Relaxed structures from a DFT study of the aqueous cleavage of the Si-N bond of Si(OH)2F-NHSiH3 (a cluster model of silicon nitride) by OH⁻; 3 further explicit waters

They can include metastable forms and fragments. Learned potentials proposed many of the starting structures.

The reactants' complex (1 F, 13 H, 1 N, 6 O and 2 Si atoms, charge -1, singlet), relaxed in B3LYP-D4 in a continuum of water:
23
pbc="F F F"
O 0.801 0.8 -1.549
Si 0.57 -0.761 -1.421
O 1.334 -1.52 -0.175
F 1.211 -1.517 -2.729
N -1.082 -1.24 -1.335
Si -1.821 -2.346 -0.235
O -0.894 0.939 2.136
O -0.94 2.268 -0.243
O 2.648 1.908 -0.025
O 1.759 0.149 1.923
H 1.959 1.517 -0.648
H 1.5 -0.971 0.637
H -1.726 -0.754 -1.96
H -1.803 -1.865 1.176
H -3.24 -2.519 -0.639
H -1.151 -3.672 -0.243
H -1.407 0.125 2.021
H -1.789 2.211 -0.704
H -0.301 1.706 -0.788
H 2.141 0.857 1.35
H 2.381 2.83 0.104
H 0.829 0.44 2.079
H -0.979 1.418 1.27

The products' complex (1 F, 13 H, 1 N, 6 O and 2 Si atoms, charge -1, singlet), relaxed in B3LYP-D4 in a continuum of water:
23
pbc="F F F"
O 0.895 0.336 -2.175
Si 1.645 -0.386 -0.9
O 2.302 0.805 0.02
F 2.985 -1.077 -1.542
N 0.444 1.654 1.894
Si -1.025 2.16 1.111
O -1.297 -0.926 -3.213
O 0.773 -1.458 -0.134
O 0.315 -1.34 2.465
O -1.743 -1.838 -0.697
H 0.138 -0.141 -2.598
H 1.677 1.189 0.701
H 0.867 2.326 2.537
H -2.151 2.457 2.039
H -1.446 1.068 0.203
H -0.736 3.389 0.331
H -1.091 -1.682 -3.783
H -1.566 -1.321 -2.342
H 1.081 -1.721 2.917
H 0.4 0.734 2.352
H 0.535 -1.397 1.486
H -0.772 -1.683 -0.452
H -2.231 -1.148 -0.221

An intermediate (1 F, 13 H, 1 N, 6 O and 2 Si atoms, charge -1, singlet), relaxed in B3LYP-D4 in a continuum of water:
23
pbc="F F F"
O 0.282 -1.378 -2.618
Si 0.336 -0.725 -1.063
O 1.881 -0.35 -0.462
F 0.525 -2.367 -0.408
N -1.088 -0.578 -0.052
Si -1.986 -1.915 0.587
O 0.117 0.899 -1.673
O 0.014 0.479 2.505
O -0.104 3.08 -0.123
O 2.098 1.886 1.157
H 0.406 -2.337 -2.625
H 2.308 -1.104 -0.031
H -1.643 0.262 -0.22
H -3.289 -1.369 1.059
H -1.323 -2.547 1.755
H -2.287 -2.982 -0.402
H 0.764 1.15 -2.347
H 0.785 1 2.196
H 1.399 2.456 0.766
H 2.107 1.103 0.556
H -0.86 2.952 0.47
H -0.357 0.12 1.669
H -0.086 2.264 -0.696

An intermediate (1 F, 13 H, 1 N, 6 O and 2 Si atoms, charge -1, singlet), relaxed in B3LYP-D4 in a continuum of water:
23
pbc="F F F"
O 0.488 -1.731 1.08
Si -0.797 -1.669 0.039
O -0.65 -2.263 -1.527
F -1.385 -3.168 0.599
N -0.093 0.043 -0.813
Si 1.375 -0.112 -1.825
O -2.184 -0.893 0.507
O -2.295 1.82 0.823
O 2.042 0.407 1.686
O 0.243 2.124 1.091
H 1.077 -0.949 1.221
H -0.891 -3.198 -1.604
H -0.857 0.382 -1.41
H 2.224 -1.205 -1.312
H 2.121 1.167 -1.749
H 0.966 -0.361 -3.222
H -2.214 0.094 0.564
H -2.727 1.999 1.671
H -1.299 2.016 0.972
H 1.386 1.169 1.464
H 2.853 0.598 1.192
H 0.042 0.807 -0.103
H 0.575 2.922 0.655

An intermediate (1 F, 13 H, 1 N, 6 O and 2 Si atoms, charge -1, singlet), relaxed in B3LYP-D4 in a continuum of water:
23
pbc="F F F"
O 0.609 -0.078 -2.16
Si -0.634 -0.312 -1.047
O -2.16 0.282 -1.438
F -1.001 -1.872 -1.691
N -0.241 1.676 -0.573
Si 1.471 2.093 -0.271
O -0.306 -0.768 0.459
O -1.778 -2.638 1.576
O 1.982 -2.021 0.871
O -0.026 0.779 2.545
H 1.117 -1.539 0.695
H -2.746 -0.404 -1.79
H -0.825 1.892 0.241
H 2.047 2.537 -1.558
H 1.529 3.209 0.704
H 2.203 0.93 0.261
H -0.844 1.291 2.621
H 2.658 -1.331 0.805
H -1.855 -3.361 0.937
H -0.614 2.249 -1.337
H 0.793 -0.865 -2.693
H -1.218 -1.942 1.109
H -0.161 0.194 1.733
